Relaxed crystal structures

YIrSi3 (I4mm), relaxed in r2SCAN:
{"group": "I4mm", "cell": {"a": 4.174, "c": 9.784}, "sites": [["Y", "2a", 0, 0, 0], ["Ir", "2a", 0, 0, 0.3452], ["Si", "2a", 0, 0, 0.5827], ["Si", "4b", 0, 0.5, 0.233]]}

CaPtSi3 (I4mm), relaxed in r2SCAN:
{"group": "I4mm", "cell": {"a": 4.23, "c": 9.825}, "sites": [["Ca", "2a", 0, 0, 0], ["Pt", "2a", 0, 0, 0.3581], ["Si", "2a", 0, 0, 0.6001], ["Si", "4b", 0, 0.5, 0.2407]]}

NaPtSi3 (I4mm), relaxed in r2SCAN:
{"group": "I4mm", "cell": {"a": 4.074, "c": 10.345}, "sites": [["Na", "2a", 0, 0, 0], ["Pt", "2a", 0, 0, 0.3758], ["Si", "2a", 0, 0, 0.6101], ["Si", "4b", 0, 0.5, 0.2524]]}

KPtSi3 (I4mm), relaxed in r2SCAN:
{"group": "I4mm", "cell": {"a": 4.293, "c": 10.092}, "sites": [["K", "2a", 0, 0, 0], ["Pt", "2a", 0, 0, 0.3582], ["Si", "2a", 0, 0, 0.6068], ["Si", "4b", 0, 0.5, 0.2454]]}

NaIrSi3 (I4mm), relaxed in r2SCAN:
{"group": "I4mm", "cell": {"a": 3.991, "c": 10.444}, "sites": [["Na", "2a", 0, 0, 0], ["Ir", "2a", 0, 0, 0.3715], ["Si", "2a", 0, 0, 0.6045], ["Si", "4b", 0, 0.5, 0.2509]]}

SrRhSi3 (I4mm), relaxed in r2SCAN:
{"group": "I4mm", "cell": {"a": 4.261, "c": 9.974}, "sites": [["Sr", "2a", 0, 0, 0], ["Rh", "2a", 0, 0, 0.3525], ["Si", "2a", 0, 0, 0.5963], ["Si", "4b", 0, 0.5, 0.2447]]}

CaNiSi3 (Cmmm), relaxed in r2SCAN:
{"group": "Cmmm", "cell": {"a": 3.906, "b": 21.264, "c": 4.015}, "sites": [["Ca", "4j", 0, 0.1671, 0.5], ["Ni", "4i", 0, 0.3913, 0], ["Si", "4i", 0, 0.2829, 0], ["Si", "4i", 0, 0.0552, 0], ["Si", "4j", 0, 0.4447, 0.5]]}

CaCoSi3 (Cmmm), relaxed in r2SCAN:
{"group": "Cmmm", "cell": {"a": 3.875, "b": 21.089, "c": 4.074}, "sites": [["Ca", "4j", 0, 0.1684, 0.5], ["Co", "4i", 0, 0.3927, 0], ["Si", "4i", 0, 0.2843, 0], ["Si", "4i", 0, 0.0559, 0], ["Si", "4j", 0, 0.4441, 0.5]]}

CaRhSi3 (Cmmm), relaxed in r2SCAN:
{"group": "Cmmm", "cell": {"a": 3.935, "b": 21.909, "c": 4.192}, "sites": [["Ca", "4j", 0, 0.1691, 0.5], ["Rh", "4i", 0, 0.3918, 0], ["Si", "4i", 0, 0.2819, 0], ["Si", "4i", 0, 0.0528, 0], ["Si", "4j", 0, 0.4467, 0.5]]}

SrPdSi3 (I4mm), relaxed in r2SCANh:
{"group": "I4mm", "cell": {"a": 4.295, "c": 10.007}, "sites": [["Sr", "2a", 0, 0, 0], ["Pd", "2a", 0, 0, 0.3581], ["Si", "2a", 0, 0, 0.6052], ["Si", "4b", 0, 0.5, 0.2438]]}

SrPdSi3 (I4mm), relaxed in r2SCAN:
{"group": "I4mm", "cell": {"a": 4.309, "c": 10.02}, "sites": [["Sr", "2a", 0, 0, 0], ["Pd", "2a", 0, 0, 0.3586], ["Si", "2a", 0, 0, 0.6075], ["Si", "4b", 0, 0.5, 0.2437]]}
